Relaxed structures: P63/mmc Ru(0001) on I-42d ZnSnAs2(110)

15 cells of Ru(0001) on 2 of ZnSnAs2(110), with [4-510] along [1-11]; the film is strained by +2.2% and +0.1% in the plane and −0.4% along its normal. The learned potential PET-MAD placed the film on the substrate, for up to three pairs of terminations. DFT then relaxed up to 6 Å on each side of the interface, with the rest of the substrate held and the rest of the film rigid, and the same atoms of each slab alone.

The strained slab of P63/mmc Ru(0001) alone (Ru90), relaxed in r2SCAN+rVV10:
90
Lattice="7.1687 0 0 2.3812 13.5144 0 0 0 24" pbc="T T F"
Ru 2.504 0.107 6.774
Ru 5.053 1.008 6.774
Ru 0.432 1.909 6.774
Ru 2.98 2.81 6.774
Ru 5.529 3.711 6.774
Ru 0.908 4.612 6.774
Ru 3.457 5.513 6.774
Ru 6.005 6.414 6.774
Ru 1.385 7.315 6.774
Ru 3.933 8.216 6.774
Ru 6.481 9.117 6.774
Ru 1.861 10.017 6.774
Ru 4.409 10.919 6.774
Ru 6.957 11.819 6.774
Ru 2.337 12.721 6.774
Ru 0.961 0.422 8.801
Ru 3.509 1.323 8.801
Ru 6.058 2.224 8.801
Ru 1.437 3.125 8.801
Ru 3.985 4.025 8.801
Ru 6.534 4.926 8.801
Ru 1.913 5.827 8.801
Ru 4.462 6.728 8.801
Ru 7.01 7.629 8.801
Ru 2.39 8.53 8.801
Ru 4.938 9.431 8.801
Ru 7.486 10.332 8.801
Ru 2.866 11.233 8.801
Ru 5.414 12.134 8.801
Ru 7.963 13.035 8.801
Ru 2.506 0.112 10.916
Ru 5.055 1.013 10.916
Ru 0.434 1.914 10.916
Ru 2.983 2.815 10.916
Ru 5.531 3.716 10.916
Ru 0.911 4.617 10.916
Ru 3.459 5.518 10.916
Ru 6.007 6.419 10.916
Ru 1.387 7.32 10.916
Ru 3.935 8.22 10.916
Ru 6.483 9.121 10.916
Ru 1.863 10.022 10.916
Ru 4.411 10.923 10.916
Ru 6.96 11.824 10.916
Ru 2.339 12.725 10.916
Ru 0.967 0.421 13.051
Ru 3.515 1.322 13.051
Ru 6.064 2.223 13.051
Ru 1.443 3.124 13.051
Ru 3.991 4.025 13.051
Ru 6.54 4.926 13.051
Ru 1.919 5.827 13.051
Ru 4.468 6.728 13.051
Ru 7.016 7.629 13.051
Ru 2.396 8.53 13.051
Ru 4.944 9.431 13.051
Ru 7.492 10.332 13.051
Ru 2.872 11.233 13.051
Ru 5.42 12.134 13.051
Ru 7.968 13.035 13.051
Ru 2.508 0.116 15.191
Ru 5.056 1.017 15.191
Ru 0.436 1.918 15.191
Ru 2.984 2.819 15.191
Ru 5.532 3.72 15.191
Ru 0.912 4.621 15.191
Ru 3.46 5.522 15.191
Ru 6.009 6.423 15.191
Ru 1.388 7.324 15.191
Ru 3.936 8.225 15.191
Ru 6.485 9.126 15.191
Ru 1.864 10.027 15.191
Ru 4.413 10.928 15.191
Ru 6.961 11.828 15.191
Ru 2.341 12.729 15.191
Ru 0.965 0.429 17.232
Ru 3.513 1.33 17.232
Ru 6.061 2.231 17.232
Ru 1.441 3.131 17.232
Ru 3.989 4.032 17.232
Ru 6.537 4.934 17.232
Ru 1.917 5.834 17.232
Ru 4.465 6.735 17.232
Ru 7.014 7.636 17.232
Ru 2.393 8.537 17.232
Ru 4.942 9.438 17.232
Ru 7.49 10.339 17.232
Ru 2.87 11.24 17.232
Ru 5.418 12.141 17.232
Ru 7.966 13.042 17.232
